Relaxed structures from a DFT study of the aqueous cleavage of the Si-N bond of Si(OH)2-NH in the ring Si(OH)2NH(SiH2NH) (a cluster model of silicon nitride) by HF with H3O⁺; 3 further explicit waters, its parts already together

They can include metastable forms and fragments. Learned potentials proposed many of the starting structures.

The reactants' complex (1 F, 16 H, 2 N, 6 O and 2 Si atoms, charge +1, singlet), relaxed in B3LYP-D4 in a continuum of water:
27
pbc="F F F"
O -1.221 -1.388 1.366
Si -0.653 0.11 1.54
O 0.942 0.213 1.715
N -1.571 1.141 2.539
Si -2.159 2.217 1.33
N -1.219 1.182 0.133
F 2.427 -1.323 0.328
O 1.089 2.229 -1.207
O -0.326 -1.637 -2.177
O 1.812 -0.257 -1.756
O 0.427 -3.03 0.08
H -0.649 -2.088 0.939
H 1.565 -0.405 1.223
H -1.709 1.138 3.546
H -1.629 3.592 1.336
H -3.6 2.167 1.024
H -0.441 1.661 -0.373
H 2.135 -0.704 -0.849
H 0.978 2.806 -1.98
H -1.783 0.707 -0.585
H 1.714 2.693 -0.626
H -0.339 -2.135 -3.009
H -0.169 -2.305 -1.468
H 0.955 -0.756 -2.011
H 1.565 0.699 -1.567
H 0.564 -3.961 0.31
H 1.295 -2.566 0.202

The products' complex (1 F, 16 H, 2 N, 6 O and 2 Si atoms, charge +1, singlet), relaxed in B3LYP-D4 in a continuum of water:
27
pbc="F F F"
O 0.116 2.486 -0.064
Si -0.727 1.552 -1.083
O -1.807 0.65 -0.275
N 0.265 0.532 -2.039
Si 0.585 -1.14 -1.885
N 1.287 -1.435 -0.209
F -1.495 2.584 -2.053
O -0.746 -1.101 1.702
O 2.128 1.069 1.01
O 0.955 0.377 3.397
O -3.51 -0.939 -1.52
H 0.903 2.052 0.368
H -2.462 0.071 -0.765
H 0.932 1.024 -2.642
H -0.62 -1.985 -1.894
H 1.623 -1.558 -2.839
H 1.815 -2.315 -0.136
H -1.232 -0.443 1.164
H -0.239 -0.572 2.356
H 0.531 -1.457 0.528
H 1.91 -0.659 0.094
H 1.825 0.853 1.925
H 2.992 1.498 1.108
H 1.448 -0.147 4.049
H 0.578 1.116 3.902
H -3.02 -1.625 -2.002
H -4.035 -0.488 -2.201

An intermediate (1 F, 16 H, 2 N, 6 O and 2 Si atoms, charge +1, singlet), relaxed in B3LYP-D4 in a continuum of water:
27
pbc="F F F"
O 0.317 -0.975 -2.246
Si 1.351 -0.395 -1.066
O 1.038 -1.007 0.482
N 2.277 1.051 -1.268
Si 1.165 2.314 -0.967
N -0.077 1.053 -0.679
F 2.595 -1.47 -1.387
O 0.636 0.722 2.727
O -2.034 0.464 2.338
O -2.284 -1.447 -1.443
O -1.496 -1.61 0.98
H 0.674 -1.704 -2.777
H 1.633 -1.724 0.754
H 3.263 1.079 -1.514
H 1.391 3.128 0.245
H 0.805 3.176 -2.112
H -0.481 1.024 0.262
H 1.044 1.582 2.539
H -1.907 -1.568 0.033
H 0.906 0.143 1.983
H -1.095 0.674 2.588
H -2.502 0.297 3.171
H -0.862 1.035 -1.336
H -1.813 -0.79 1.532
H -2.635 -2.273 -1.811
H -0.51 -1.464 0.841
H -1.401 -1.315 -1.867

An intermediate (1 F, 16 H, 2 N, 6 O and 2 Si atoms, charge +1, singlet), relaxed in B3LYP-D4 in a continuum of water:
27
pbc="F F F"
O -0.324 -0.127 -2.27
Si 0.296 1.293 -1.63
O -0.739 2.128 -0.611
N 0.884 0.191 0.016
Si 2.575 0.707 -0.271
N 2.004 1.594 -1.613
F -0.04 2.228 -2.987
O -2.196 1.087 1.426
O -1.525 -2.156 -0.933
O 0.562 -1.758 2.742
O -1.697 -1.411 1.5
H -0.682 -0.043 -3.167
H -1.664 1.506 0.701
H 0.696 -0.813 -0.061
H 3.45 -0.451 -0.552
H 3.103 1.483 0.872
H 2.497 2.178 -2.283
H -1.214 2.862 -1.031
H -0.971 -2.944 -1.043
H 0.46 0.497 0.897
H -1.931 1.542 2.241
H -1.882 -0.394 1.487
H -1.078 -1.44 -1.455
H 0.535 -2.481 3.39
H 1.293 -1.985 2.144
H -1.604 -1.728 0.52
H -0.811 -1.565 1.971

An intermediate (1 F, 16 H, 2 N, 6 O and 2 Si atoms, charge +1, singlet), relaxed in B3LYP-D4 in a continuum of water:
27
pbc="F F F"
O -0.141 -0.562 1.06
Si 0.122 1.04 0.679
O 1.582 1.649 1.161
N -0.694 1.727 2.429
Si -1.91 2.646 1.473
N -1.16 2.027 0.067
F -0.966 -0.286 -2.716
O -0.805 -2.637 -2.441
O 2.647 -1.039 -1.252
O 0.755 -2.752 -0.298
O 0.72 0.614 -0.984
H -0.444 -0.785 1.951
H 2.293 1.685 0.504
H -1.071 1.03 3.08
H -3.278 2.172 1.769
H -1.798 4.101 1.703
H -1.353 2.216 -0.914
H -0.923 -1.349 -2.603
H -0.247 -2.781 -1.621
H 0.404 -2.026 0.278
H -1.671 -3.035 -2.255
H 2.175 -1.828 -0.893
H 3.395 -0.885 -0.654
H -0.028 2.292 2.965
H 0.81 -3.545 0.257
H 1.539 -0.005 -1.081
H 0.049 0.314 -1.664

An intermediate (1 F, 16 H, 2 N, 6 O and 2 Si atoms, charge +1, singlet), relaxed in B3LYP-D4 in a continuum of water:
27
pbc="F F F"
O 1.916 0.548 0.825
Si 1.006 0.83 -0.569
O 0.874 -0.759 -1
N -0.369 1.133 -2.195
Si -1.52 1.963 -1.149
N -0.468 1.619 0.28
F -1.74 0.137 2.123
O 1.909 1.962 -1.348
O -1.048 -2.08 1.779
O -1.485 -2.24 -0.85
O 1.546 -1.784 2.262
H 2.204 1.302 1.361
H -1.204 -2.252 0.806
H -0.688 0.25 -2.607
H -2.801 1.26 -1.017
H -1.585 3.408 -1.403
H -0.175 2.446 0.822
H 1.383 -1.376 -0.449
H 2.75 2.197 -0.925
H 0.052 1.685 -2.948
H -0.679 -1.743 -1.108
H -1.417 -0.952 1.972
H -0.055 -2.067 1.92
H -0.921 0.99 1.003
H -1.409 -3.101 -1.289
H 1.762 -0.939 1.801
H 2.164 -2.439 1.902

An intermediate (1 F, 16 H, 2 N, 6 O and 2 Si atoms, charge +1, singlet), relaxed in B3LYP-D4 in a continuum of water:
27
pbc="F F F"
O 1.26 0.152 0.944
Si 0.299 0.384 -0.487
O -0.137 -1.245 -0.818
N -0.937 1.081 -2.04
Si -0.454 2.768 -1.819
N 0.538 2.396 -0.388
F -1.089 0.662 0.48
O 1.61 0.434 -1.585
O -1.865 -0.852 2.651
O 0.651 -3.376 0.638
O 0.598 -1.656 2.546
H 2.208 0.101 0.751
H -2.54 -1.509 2.42
H -1.928 0.876 -1.877
H -1.596 3.625 -1.467
H 0.373 3.258 -2.931
H 1.527 2.654 -0.454
H -1.086 -1.425 -0.756
H 1.662 -0.347 -2.154
H -0.68 0.651 -2.933
H 0.453 -2.64 -0.003
H -1.765 -0.291 1.853
H -0.389 -1.453 2.686
H 0.189 2.773 0.499
H 1.536 -3.698 0.409
H 0.921 -0.866 1.927
H 0.641 -2.456 1.908

An intermediate (1 F, 16 H, 2 N, 6 O and 2 Si atoms, charge +1, singlet), relaxed in B3LYP-D4 in a continuum of water:
27
pbc="F F F"
O 1.326 -0.538 0.777
Si 1.276 0.918 -0.052
O 2.442 2.026 0.36
N 0.181 1.661 1.592
Si -1.095 2.179 0.459
N -0.225 1.408 -0.811
F 0.969 -1.367 -2.919
O -1.488 -1.073 -1.692
O -2.066 -2.589 0.19
O -0.728 -1.681 2.11
O 1.996 0.345 -1.538
H 1.761 -1.259 0.295
H 3.147 2.166 -0.29
H -0.086 0.966 2.295
H -2.401 1.575 0.793
H -1.194 3.651 0.38
H -0.28 1.612 -1.808
H -0.711 -1.382 -2.206
H -1.824 -1.951 -0.632
H 0.071 -1.279 1.68
H -1.176 -0.223 -1.301
H -3.017 -2.498 0.376
H -1.533 -2.241 1.028
H 0.684 2.405 2.084
H -0.393 -2.365 2.712
H 2.953 0.184 -1.529
H 1.41 -0.648 -2.352
